Relaxed structures from a DFT study of Si2Cl6 adsorbed on bare W(110)

They can include metastable forms and reference structures, such as a clean host or a free molecule. Learned potentials proposed many of the starting structures, and made any amorphous part.

A slab (Cl6Si2W64), relaxed in r2SCAN+rVV10 with the first 32 atoms held:
72
Lattice="10.9511 0 0 -3.6504 10.3248 0 0 0 28" pbc="T T F"
W 0.913 1.291 5
W 3.65 1.291 5
W 6.388 1.291 5
W 9.126 1.291 5
W 0 3.872 5
W 2.738 3.872 5
W 5.476 3.872 5
W 8.213 3.872 5
W -0.913 6.453 5
W 1.825 6.453 5
W 4.563 6.453 5
W 7.301 6.453 5
W -1.825 9.034 5
W 0.913 9.034 5
W 3.65 9.034 5
W 6.388 9.034 5
W 0 0 7.235
W 2.738 0 7.235
W 5.476 0 7.235
W 8.213 0 7.235
W -0.913 2.581 7.235
W 1.825 2.581 7.235
W 4.563 2.581 7.235
W 7.301 2.581 7.235
W -1.825 5.162 7.235
W 0.913 5.162 7.235
W 3.65 5.162 7.235
W 6.388 5.162 7.235
W -2.738 7.744 7.235
W 0 7.744 7.235
W 2.738 7.744 7.235
W 5.476 7.744 7.235
W 6.389 9.04 9.445
W 0.903 1.266 9.453
W 3.638 1.301 9.492
W 6.369 1.286 9.46
W 9.115 1.285 9.478
W -0.011 3.859 9.481
W 2.718 3.885 9.471
W 5.471 3.881 9.505
W 8.187 3.866 9.469
W -0.883 6.438 9.479
W 7.318 6.445 9.503
W 1.834 6.464 9.479
W 4.589 6.466 9.454
W -1.816 9.025 9.487
W 0.911 9.037 9.463
W 3.658 9.043 9.472
W 5.468 0.047 11.614
W 8.227 0.02 11.631
W 10.033 2.571 11.598
W -2.729 7.729 11.61
W 2.711 7.805 11.598
W 5.476 7.777 11.63
W -0.855 10.294 11.644
W 7.286 10.318 11.644
W 1.774 2.521 11.7
W 4.526 2.598 11.676
W 7.275 2.571 11.66
W 9.119 5.147 11.747
W 3.682 5.226 11.684
W 6.386 5.183 11.71
W 0.035 7.761 11.708
W 0.939 5.15 11.787
Si 2.519 4.026 13.475
Cl 1.448 0.736 13.575
Cl 7.629 4.093 13.59
Cl 5.092 6.266 13.598
Si -0.451 5.858 13.695
Cl -0.33 7.991 14.283
Cl 2.836 3.878 15.493
Cl -0.646 5.061 15.598

A slab (Cl6Si2W64), relaxed in r2SCAN+rVV10 with the first 32 atoms held:
72
Lattice="10.9511 0 0 -3.6504 10.3248 0 0 0 28" pbc="T T F"
W 0.913 1.291 5
W 3.65 1.291 5
W 6.388 1.291 5
W 9.126 1.291 5
W 0 3.872 5
W 2.738 3.872 5
W 5.476 3.872 5
W 8.213 3.872 5
W -0.913 6.453 5
W 1.825 6.453 5
W 4.563 6.453 5
W 7.301 6.453 5
W -1.825 9.034 5
W 0.913 9.034 5
W 3.65 9.034 5
W 6.388 9.034 5
W 0 0 7.235
W 2.738 0 7.235
W 5.476 0 7.235
W 8.213 0 7.235
W -0.913 2.581 7.235
W 1.825 2.581 7.235
W 4.563 2.581 7.235
W 7.301 2.581 7.235
W -1.825 5.162 7.235
W 0.913 5.162 7.235
W 3.65 5.162 7.235
W 6.388 5.162 7.235
W -2.738 7.744 7.235
W 0 7.744 7.235
W 2.738 7.744 7.235
W 5.476 7.744 7.235
W 5.485 3.859 9.449
W 0.93 1.307 9.492
W 3.667 1.313 9.453
W 6.404 1.281 9.467
W 9.149 1.273 9.505
W -0.007 3.885 9.472
W 2.735 3.877 9.479
W 8.219 3.857 9.483
W 4.555 6.447 9.477
W 7.289 6.425 9.451
W -0.922 6.475 9.471
W 1.811 6.465 9.47
W -1.821 9.038 9.473
W 0.904 9.043 9.486
W 3.656 9.03 9.467
W 6.385 9.02 9.485
W 4.607 2.573 11.641
W 7.247 2.611 11.64
W -1.768 5.124 11.639
W 0.905 5.182 11.629
W 3.618 5.171 11.61
W 6.342 5.169 11.63
W 2.699 7.733 11.627
W 5.401 7.75 11.645
W 1.892 10.295 11.609
W 2.837 0.066 11.689
W -0.847 2.556 11.727
W 1.789 2.653 11.667
W 8.164 7.634 11.68
W -0.037 7.759 11.713
W -3.578 10.249 11.731
W 4.593 10.287 11.728
Si -1.827 9.016 13.431
Cl 3.151 1.848 13.573
Cl 8.655 3.608 13.556
Cl 6.595 6.76 13.582
Si 10.227 0.896 13.764
Cl 8.203 0.263 14.339
Cl -1.754 8.879 15.475
Cl -0.035 1.562 15.585

A slab (Cl6Si2W64), relaxed in r2SCAN+rVV10 with the first 32 atoms held:
72
Lattice="10.9511 0 0 -3.6504 10.3248 0 0 0 28" pbc="T T F"
W 0.913 1.291 5
W 3.65 1.291 5
W 6.388 1.291 5
W 9.126 1.291 5
W 0 3.872 5
W 2.738 3.872 5
W 5.476 3.872 5
W 8.213 3.872 5
W -0.913 6.453 5
W 1.825 6.453 5
W 4.563 6.453 5
W 7.301 6.453 5
W -1.825 9.034 5
W 0.913 9.034 5
W 3.65 9.034 5
W 6.388 9.034 5
W 0 0 7.235
W 2.738 0 7.235
W 5.476 0 7.235
W 8.213 0 7.235
W -0.913 2.581 7.235
W 1.825 2.581 7.235
W 4.563 2.581 7.235
W 7.301 2.581 7.235
W -1.825 5.162 7.235
W 0.913 5.162 7.235
W 3.65 5.162 7.235
W 6.388 5.162 7.235
W -2.738 7.744 7.235
W 0 7.744 7.235
W 2.738 7.744 7.235
W 5.476 7.744 7.235
W 0.912 1.29 9.469
W 3.647 1.294 9.472
W 6.388 1.29 9.48
W 9.129 1.287 9.472
W -0.005 3.879 9.483
W 2.731 3.877 9.476
W 5.471 3.874 9.473
W 8.214 3.871 9.473
W -0.913 6.453 9.502
W 1.817 6.452 9.482
W 4.563 6.453 9.471
W 7.309 6.453 9.482
W -1.821 9.027 9.483
W 0.912 9.035 9.473
W 3.655 9.032 9.473
W 6.395 9.029 9.476
W 0.002 0.013 11.627
W 2.745 0.029 11.623
W 5.487 0.022 11.617
W 1.823 2.568 11.627
W 4.552 2.585 11.648
W 7.289 2.559 11.616
W 10.031 2.552 11.623
W 3.656 5.166 11.63
W 6.358 5.151 11.618
W 5.47 7.74 11.63
W 2.767 7.755 11.618
W 4.574 10.32 11.648
W 9.098 5.122 11.674
W 0.915 5.152 11.688
W -2.741 7.754 11.688
W 0.027 7.784 11.675
Cl 8.387 4.634 14.362
Cl 1.173 4.946 14.449
Cl 7.95 7.959 14.448
Cl 0.737 8.271 14.362
Si -2.077 6.359 15.374
Si 0.248 6.546 15.374
Cl 8.159 6.249 17.275
Cl 0.962 6.654 17.276

A slab (Cl6Si2W64), relaxed in r2SCAN+rVV10 with the first 32 atoms held:
72
Lattice="10.9511 0 0 -3.6504 10.3248 0 0 0 28" pbc="T T F"
W 0.913 1.291 5
W 3.65 1.291 5
W 6.388 1.291 5
W 9.126 1.291 5
W 0 3.872 5
W 2.738 3.872 5
W 5.476 3.872 5
W 8.213 3.872 5
W -0.913 6.453 5
W 1.825 6.453 5
W 4.563 6.453 5
W 7.301 6.453 5
W -1.825 9.034 5
W 0.913 9.034 5
W 3.65 9.034 5
W 6.388 9.034 5
W 0 0 7.235
W 2.738 0 7.235
W 5.476 0 7.235
W 8.213 0 7.235
W -0.913 2.581 7.235
W 1.825 2.581 7.235
W 4.563 2.581 7.235
W 7.301 2.581 7.235
W -1.825 5.162 7.235
W 0.913 5.162 7.235
W 3.65 5.162 7.235
W 6.388 5.162 7.235
W -2.738 7.744 7.235
W 0 7.744 7.235
W 2.738 7.744 7.235
W 5.476 7.744 7.235
W 0.911 1.292 9.475
W 3.649 1.29 9.47
W 6.389 1.294 9.476
W 9.12 1.296 9.478
W -0.001 3.871 9.47
W 2.739 3.873 9.476
W 5.477 3.871 9.496
W 8.203 3.874 9.485
W 1.832 6.45 9.479
W 4.567 6.445 9.484
W -0.91 6.452 9.472
W 7.301 6.452 9.475
W -1.826 9.034 9.482
W 0.915 9.033 9.476
W 3.65 9.034 9.473
W 6.386 9.037 9.473
W -0.004 0.008 11.649
W -0.9 2.588 11.624
W 1.817 2.569 11.627
W 4.545 2.551 11.623
W -1.8 5.178 11.623
W 0.901 5.159 11.626
W 0.006 7.741 11.649
W 2.738 7.75 11.632
W -2.722 7.763 11.618
W 5.477 7.773 11.62
W -0.92 10.32 11.632
W 1.82 10.31 11.627
W 4.564 10.315 11.627
W 7.294 2.576 11.697
W 3.636 5.153 11.691
W 6.415 5.196 11.685
Cl 7.637 2.336 14.427
Cl 3.369 5.144 14.45
Cl 6.632 5.859 14.363
Cl 4.476 1.266 14.992
Si 5.178 4.813 15.393
Si 5.908 2.587 15.548
Cl 5.016 5.602 17.261
Cl 6.442 2.229 17.48

A slab (Cl6Si2W64), relaxed in rev-vdW-DF2 with the first 32 atoms held:
72
Lattice="10.9873 0 0 -3.6624 10.3589 0 0 0 28.0924" pbc="T T F"
W 0.916 1.295 5.016
W 3.662 1.295 5.016
W 6.409 1.295 5.016
W 9.156 1.295 5.016
W 0 3.885 5.016
W 2.747 3.885 5.016
W 5.494 3.885 5.016
W 8.24 3.885 5.016
W -0.916 6.474 5.016
W 1.831 6.474 5.016
W 4.578 6.474 5.016
W 7.325 6.474 5.016
W -1.831 9.064 5.016
W 0.916 9.064 5.016
W 3.662 9.064 5.016
W 6.409 9.064 5.016
W 0 0 7.259
W 2.747 0 7.259
W 5.494 0 7.259
W 8.24 0 7.259
W -0.916 2.59 7.259
W 1.831 2.59 7.259
W 4.578 2.59 7.259
W 7.325 2.59 7.259
W -1.831 5.179 7.259
W 0.916 5.179 7.259
W 3.662 5.179 7.259
W 6.409 5.179 7.259
W -2.747 7.77 7.259
W 0 7.77 7.259
W 2.747 7.77 7.259
W 5.494 7.77 7.259
W 0.916 1.295 9.496
W 3.659 1.298 9.5
W 6.409 1.295 9.506
W 9.159 1.292 9.5
W -0.005 3.892 9.511
W 2.739 3.89 9.504
W 5.49 3.886 9.501
W 8.242 3.883 9.501
W -0.916 6.474 9.528
W 1.823 6.474 9.509
W 4.578 6.474 9.498
W 7.333 6.474 9.509
W -1.826 9.057 9.511
W 0.915 9.065 9.501
W 3.667 9.062 9.501
W 6.417 9.059 9.504
W 0.003 0.013 11.66
W 2.755 0.032 11.658
W 5.507 0.025 11.653
W 1.828 2.577 11.66
W 4.567 2.594 11.682
W 7.312 2.565 11.653
W 10.063 2.558 11.658
W 9.129 5.138 11.706
W 0.915 5.171 11.718
W 3.667 5.184 11.662
W 6.377 5.166 11.652
W -2.746 7.778 11.718
W 0.027 7.811 11.706
W 2.779 7.782 11.652
W 5.489 7.764 11.662
W 4.589 10.355 11.682
Cl 8.415 4.651 14.362
Cl 1.185 4.947 14.432
Cl 7.975 8.002 14.433
Cl 0.746 8.298 14.361
Si -2.083 6.39 15.401
Si 0.257 6.559 15.401
Cl 8.162 6.287 17.311
Cl 1.002 6.663 17.31

A slab (Cl6Si2W64), relaxed in vdW-DF2 with the first 32 atoms held:
72
Lattice="11.2424 0 0 -3.7475 10.5994 0 0 0 28.7448" pbc="T T F"
W 0.937 1.325 5.133
W 3.747 1.325 5.133
W 6.558 1.325 5.133
W 9.369 1.325 5.133
W 0 3.975 5.133
W 2.811 3.975 5.133
W 5.622 3.975 5.133
W 8.431 3.975 5.133
W -0.937 6.625 5.133
W 1.873 6.625 5.133
W 4.684 6.625 5.133
W 7.495 6.625 5.133
W -1.874 9.274 5.133
W 0.937 9.274 5.133
W 3.747 9.274 5.133
W 6.558 9.274 5.133
W 0 0 7.428
W 2.811 0 7.428
W 5.622 0 7.428
W 8.431 0 7.428
W -0.937 2.65 7.428
W 1.873 2.65 7.428
W 4.684 2.65 7.428
W 7.495 2.65 7.428
W -1.874 5.299 7.428
W 0.937 5.299 7.428
W 3.747 5.299 7.428
W 6.558 5.299 7.428
W -2.811 7.95 7.428
W 0 7.95 7.428
W 2.811 7.95 7.428
W 5.622 7.95 7.428
W 0.937 1.325 9.729
W 3.747 1.325 9.73
W 6.558 1.325 9.732
W 9.369 1.325 9.73
W 0.001 3.975 9.73
W 2.811 3.975 9.73
W 5.621 3.975 9.73
W 8.432 3.975 9.728
W -0.937 6.625 9.731
W 1.873 6.623 9.73
W 4.684 6.625 9.729
W 7.495 6.626 9.729
W -1.875 9.273 9.731
W 0.936 9.274 9.73
W 3.747 9.274 9.73
W 6.557 9.275 9.729
W 0 0.003 11.946
W 2.812 0.004 11.948
W 5.622 0.002 11.948
W 1.873 2.647 11.948
W 7.494 2.647 11.947
W 10.304 2.647 11.948
W 3.747 5.3 11.949
W 6.554 5.297 11.947
W 9.365 5.294 11.943
W 5.619 7.949 11.947
W 0.003 7.955 11.948
W 2.813 7.951 11.947
W 8.433 -0.001 11.952
W 4.683 2.65 11.953
W 0.937 5.297 11.952
W 8.43 7.95 11.952
Cl 8.067 8.163 15.711
Cl 0.833 5.048 15.77
Cl 0.621 8.419 15.755
Cl 8.265 4.793 15.855
Si 0.023 6.694 16.742
Si 8.876 6.559 16.754
Cl 8.176 6.609 18.701
Cl 0.732 6.742 18.686

A slab (Cl6Si2W64), relaxed in rev-vdW-DF2 with the first 32 atoms held:
72
Lattice="10.9873 0 0 -3.6624 10.3589 0 0 0 28.0924" pbc="T T F"
W 0.916 1.295 5.016
W 3.662 1.295 5.016
W 6.409 1.295 5.016
W 9.156 1.295 5.016
W 0 3.885 5.016
W 2.747 3.885 5.016
W 5.494 3.885 5.016
W 8.24 3.885 5.016
W -0.916 6.474 5.016
W 1.831 6.474 5.016
W 4.578 6.474 5.016
W 7.325 6.474 5.016
W -1.831 9.064 5.016
W 0.916 9.064 5.016
W 3.662 9.064 5.016
W 6.409 9.064 5.016
W 0 0 7.259
W 2.747 0 7.259
W 5.494 0 7.259
W 8.24 0 7.259
W -0.916 2.59 7.259
W 1.831 2.59 7.259
W 4.578 2.59 7.259
W 7.325 2.59 7.259
W -1.831 5.179 7.259
W 0.916 5.179 7.259
W 3.662 5.179 7.259
W 6.409 5.179 7.259
W -2.747 7.77 7.259
W 0 7.77 7.259
W 2.747 7.77 7.259
W 5.494 7.77 7.259
W 0.902 1.297 9.504
W 3.647 1.278 9.492
W 6.392 1.29 9.515
W 9.14 1.294 9.499
W -0.01 3.893 9.52
W 2.747 3.874 9.507
W 5.486 3.869 9.483
W 8.243 3.885 9.518
W -0.901 6.476 9.511
W 1.86 6.467 9.5
W 4.588 6.47 9.537
W 7.334 6.495 9.484
W -1.831 9.079 9.454
W 0.92 9.062 9.504
W 3.683 9.05 9.517
W 6.417 9.074 9.501
W 0.02 7.754 11.646
W 0 0.025 11.665
W 2.72 0.006 11.668
W -0.915 2.588 11.698
W 1.824 2.607 11.654
W 4.536 2.581 11.735
W 6.432 5.133 11.676
W 0.921 5.178 11.701
W -2.712 7.823 11.65
W 2.699 7.793 11.685
W 1.903 10.295 11.676
W 4.597 10.352 11.66
W 7.341 2.548 11.752
W 3.649 5.13 11.761
W 9.12 5.252 11.754
W 5.548 7.765 11.799
Si 7.391 6.46 13.499
Cl 4.214 0.783 13.577
Si 5.607 3.857 13.601
Cl -0.527 4.252 13.619
Cl 3.871 6.958 13.636
Cl 7.383 2.502 14.318
Cl 4.79 4.115 15.498
Cl 7.481 6.515 15.562

A slab (Cl6Si2W64), relaxed in vdW-DF2 with the first 32 atoms held:
72
Lattice="11.2424 0 0 -3.7475 10.5994 0 0 0 28.7448" pbc="T T F"
W 0.937 1.325 5.133
W 3.747 1.325 5.133
W 6.558 1.325 5.133
W 9.369 1.325 5.133
W 0 3.975 5.133
W 2.811 3.975 5.133
W 5.622 3.975 5.133
W 8.431 3.975 5.133
W -0.937 6.625 5.133
W 1.873 6.625 5.133
W 4.684 6.625 5.133
W 7.495 6.625 5.133
W -1.874 9.274 5.133
W 0.937 9.274 5.133
W 3.747 9.274 5.133
W 6.558 9.274 5.133
W 0 0 7.428
W 2.811 0 7.428
W 5.622 0 7.428
W 8.431 0 7.428
W -0.937 2.65 7.428
W 1.873 2.65 7.428
W 4.684 2.65 7.428
W 7.495 2.65 7.428
W -1.874 5.299 7.428
W 0.937 5.299 7.428
W 3.747 5.299 7.428
W 6.558 5.299 7.428
W -2.811 7.95 7.428
W 0 7.95 7.428
W 2.811 7.95 7.428
W 5.622 7.95 7.428
W 0.925 1.327 9.712
W 3.737 1.302 9.704
W 6.552 1.319 9.747
W 9.348 1.329 9.737
W -0.023 3.984 9.746
W 2.806 3.97 9.729
W 5.614 3.96 9.703
W 8.423 3.986 9.745
W -0.924 6.63 9.74
W 1.898 6.613 9.722
W 7.502 6.649 9.71
W -1.866 9.293 9.67
W 0.955 9.257 9.732
W 3.774 9.252 9.739
W 6.557 9.29 9.728
W 4.697 6.629 9.765
W 0.022 0.042 11.914
W 2.768 0 11.938
W 1.861 2.646 11.908
W -0.913 2.676 11.947
W 0.031 7.917 11.914
W -2.763 8.025 11.924
W 1.928 10.5 11.92
W 8.463 0.038 11.995
W 4.632 2.592 11.998
W 7.434 2.654 12.012
W 3.693 5.197 11.991
W 0.949 5.286 11.981
W 6.576 5.285 11.982
W 9.321 5.387 12.042
W 2.801 7.944 12.001
W 5.683 7.986 12.078
Si 5.425 4.113 13.82
Si 7.584 6.678 13.8
Cl 4.331 0.665 13.967
Cl -0.585 4.391 14.026
Cl 8.072 1.329 14.194
Cl 4.092 7.774 14.177
Cl 5.377 3.901 15.895
Cl 7.653 6.755 15.888
